Relaxed crystal structures

Ag2InAlO4 (P-3m1), relaxed in r2SCANh:
{"group": "P-3m1", "cell": {"a": 3.066, "c": 12.519}, "sites": [["Ag", "2d", "1/3", "2/3", 0.2603], ["In", "1a", 0, 0, 0], ["Al", "1b", 0, 0, 0.5], ["O", "2d", "1/3", "2/3", 0.0937], ["O", "2d", "1/3", "2/3", 0.4278]]}

TlAg17In9Al9O36 (P3m1), relaxed in r2SCANh:
{"group": "P3m1", "cell": {"a": 9.203, "c": 12.606}, "sites": [["Tl", "1a", 0, 0, 0], ["Ag", "1b", "1/3", "2/3", 0.0064], ["Ag", "1c", "2/3", "1/3", 0.0068], ["Ag", "3d", 0.2233, 0.7767, 0.4842], ["Ag", "3d", 0.5556, 0.4444, 0.486], ["Ag", "3d", 0.8855, 0.1145, 0.4834], ["Ag", "6e", 0.0008, 0.3358, 0.005], ["In", "3d", 0.1122, 0.8878, 0.7353], ["In", "3d", 0.4446, 0.5554, 0.7471], ["In", "3d", 0.7778, 0.2222, 0.7466], ["Al", "3d", 0.1108, 0.8892, 0.2485], ["Al", "3d", 0.4449, 0.5551, 0.2449], ["Al", "3d", 0.7773, 0.2227, 0.2463], ["O", "1a", 0, 0, 0.1896], ["O", "1a", 0, 0, 0.8165], ["O", "1b", "1/3", "2/3", 0.173], ["O", "1b", "1/3", "2/3", 0.8406], ["O", "1c", "2/3", "1/3", 0.1733], ["O", "1c", "2/3", "1/3", 0.8411], ["O", "3d", 0.222, 0.778, 0.3171], ["O", "3d", 0.2249, 0.7751, 0.6505], ["O", "3d", 0.5554, 0.4446, 0.3175], ["O", "3d", 0.5554, 0.4446, 0.6534], ["O", "3d", 0.8847, 0.1153, 0.3196], ["O", "3d", 0.8853, 0.1147, 0.6465], ["O", "6e", 0.0017, 0.3311, 0.8383], ["O", "6e", 0.3333, 0.0001, 0.1725]]}

Ag18BiIn8Al9O36 (P-3m1), relaxed in r2SCANh:
{"group": "P-3m1", "cell": {"a": 9.239, "c": 12.56}, "sites": [["Ag", "6i", 0.1144, 0.8856, 0.2632], ["Ag", "6i", 0.2223, 0.7777, 0.7399], ["Ag", "6i", 0.4444, 0.5556, 0.2604], ["Bi", "1a", 0, 0, 0], ["In", "2d", "1/3", "2/3", 0.0004], ["In", "6g", 0.3361, 0, 0], ["Al", "1b", 0, 0, 0.5], ["Al", "2d", "1/3", "2/3", 0.5006], ["Al", "6h", 0.3337, 0, 0.5], ["O", "6i", 0.1113, 0.8887, 0.4291], ["O", "6i", 0.118, 0.882, 0.0984], ["O", "6i", 0.2224, 0.7776, 0.5723], ["O", "6i", 0.2219, 0.7781, 0.9068], ["O", "6i", 0.4442, 0.5558, 0.0937], ["O", "6i", 0.4444, 0.5556, 0.4281]]}

Ag17CuIn9Al9O36 (P3m1), relaxed in r2SCANh:
{"group": "P3m1", "cell": {"a": 9.197, "c": 12.465}, "sites": [["Ag", "1a", 0, 0, 0], ["Ag", "1b", "1/3", "2/3", 0.0007], ["Ag", "3d", 0.1111, 0.8889, 0.4798], ["Ag", "3d", 0.4451, 0.5549, 0.4811], ["Ag", "3d", 0.7762, 0.2238, 0.4811], ["Ag", "6e", 0.3351, 0.0023, 0.0013], ["Cu", "1c", "2/3", "1/3", 0.0033], ["In", "3d", 0.2223, 0.7777, 0.7398], ["In", "3d", 0.5565, 0.4435, 0.7467], ["In", "3d", 0.8888, 0.1112, 0.7397], ["Al", "3d", 0.2225, 0.7775, 0.241], ["Al", "3d", 0.5557, 0.4443, 0.2385], ["Al", "3d", 0.8888, 0.1112, 0.24], ["O", "1a", 0, 0, 0.168], ["O", "1a", 0, 0, 0.833], ["O", "1b", "1/3", "2/3", 0.1685], ["O", "1b", "1/3", "2/3", 0.8338], ["O", "1c", "2/3", "1/3", 0.1563], ["O", "1c", "2/3", "1/3", 0.8507], ["O", "3d", 0.1109, 0.8891, 0.3128], ["O", "3d", 0.1111, 0.8889, 0.646], ["O", "3d", 0.4444, 0.5556, 0.3132], ["O", "3d", 0.4461, 0.5539, 0.648], ["O", "3d", 0.7756, 0.2244, 0.3111], ["O", "3d", 0.7758, 0.2242, 0.65], ["O", "6e", 0.0004, 0.3335, 0.1688], ["O", "6e", 0.001, 0.3322, 0.8348]]}

Ag18In9Al8BO36 (P-3m1), relaxed in r2SCANh:
{"group": "P-3m1", "cell": {"a": 9.151, "c": 12.513}, "sites": [["Ag", "6i", 0.1086, 0.8914, 0.2617], ["Ag", "6i", 0.2217, 0.7783, 0.7381], ["Ag", "6i", 0.4445, 0.5555, 0.2595], ["In", "1a", 0, 0, 0], ["In", "2d", "1/3", "2/3", 0.9982], ["In", "6g", 0.3331, 0, 0], ["Al", "2d", "1/3", "2/3", 0.4968], ["Al", "6h", 0.3281, 0, 0.5], ["B", "1b", 0, 0, 0.5], ["O", "6i", 0.1025, 0.8975, 0.4292], ["O", "6i", 0.1112, 0.8888, 0.0946], ["O", "6i", 0.2209, 0.7791, 0.5697], ["O", "6i", 0.2219, 0.7781, 0.9048], ["O", "6i", 0.4441, 0.5559, 0.0934], ["O", "6i", 0.4447, 0.5553, 0.4265]]}

Ag18In8GaAl9O36 (P-3m1), relaxed in r2SCANh:
{"group": "P-3m1", "cell": {"a": 9.154, "c": 12.489}, "sites": [["Ag", "6i", 0.1091, 0.8909, 0.2574], ["Ag", "6i", 0.2221, 0.7779, 0.7395], ["Ag", "6i", 0.4445, 0.5555, 0.2599], ["In", "2d", "1/3", "2/3", 0.9994], ["In", "6g", 0.3301, 0, 0], ["Ga", "1a", 0, 0, 0], ["Al", "1b", 0, 0, 0.5], ["Al", "2d", "1/3", "2/3", 0.4995], ["Al", "6h", 0.3329, 0, 0.5], ["O", "6i", 0.1029, 0.8971, 0.0892], ["O", "6i", 0.111, 0.889, 0.4266], ["O", "6i", 0.2221, 0.7779, 0.5721], ["O", "6i", 0.2221, 0.7779, 0.9058], ["O", "6i", 0.4448, 0.5552, 0.0934], ["O", "6i", 0.4445, 0.5555, 0.4274]]}

LiAg17In9Al9O36 (P3m1), relaxed in r2SCANh:
{"group": "P3m1", "cell": {"a": 9.204, "c": 12.459}, "sites": [["Li", "1a", 0, 0, 0], ["Ag", "1b", "1/3", "2/3", 0.0022], ["Ag", "1c", "2/3", "1/3", 0.0021], ["Ag", "3d", 0.1103, 0.8897, 0.5212], ["Ag", "3d", 0.4445, 0.5555, 0.5227], ["Ag", "3d", 0.7786, 0.2214, 0.5217], ["Ag", "6e", 0.0005, 0.3365, 0.0013], ["In", "3d", 0.2221, 0.7779, 0.2625], ["In", "3d", 0.5556, 0.4444, 0.2629], ["In", "3d", 0.8903, 0.1097, 0.2559], ["Al", "3d", 0.2221, 0.7779, 0.7622], ["Al", "3d", 0.5559, 0.4441, 0.7614], ["Al", "3d", 0.8907, 0.1093, 0.7646], ["O", "1a", 0, 0, 0.1558], ["O", "1a", 0, 0, 0.8419], ["O", "1b", "1/3", "2/3", 0.1691], ["O", "1b", "1/3", "2/3", 0.8344], ["O", "1c", "2/3", "1/3", 0.1688], ["O", "1c", "2/3", "1/3", 0.8344], ["O", "3d", 0.11, 0.89, 0.3531], ["O", "3d", 0.1104, 0.8896, 0.6905], ["O", "3d", 0.4444, 0.5556, 0.3561], ["O", "3d", 0.4445, 0.5555, 0.6902], ["O", "3d", 0.7778, 0.2222, 0.6899], ["O", "3d", 0.7796, 0.2204, 0.3543], ["O", "6e", 0.0002, 0.3334, 0.8347], ["O", "6e", 0.001, 0.3357, 0.1671]]}

Ag18ScIn8Al9O36 (P-3m1), relaxed in r2SCANh:
{"group": "P-3m1", "cell": {"a": 9.187, "c": 12.506}, "sites": [["Ag", "6i", 0.1111, 0.8889, 0.2593], ["Ag", "6i", 0.2221, 0.7779, 0.7398], ["Ag", "6i", 0.4445, 0.5555, 0.2601], ["Sc", "1a", 0, 0, 0], ["In", "2d", "1/3", "2/3", 0.0001], ["In", "6g", 0.3323, 0, 0], ["Al", "1b", 0, 0, 0.5], ["Al", "2d", "1/3", "2/3", 0.4999], ["Al", "6h", 0.3332, 0, 0.5], ["O", "6i", 0.1082, 0.8918, 0.0926], ["O", "6i", 0.1111, 0.8889, 0.4274], ["O", "6i", 0.2222, 0.7778, 0.5723], ["O", "6i", 0.2222, 0.7778, 0.9063], ["O", "6i", 0.4444, 0.5556, 0.4277], ["O", "6i", 0.4446, 0.5554, 0.0936]]}
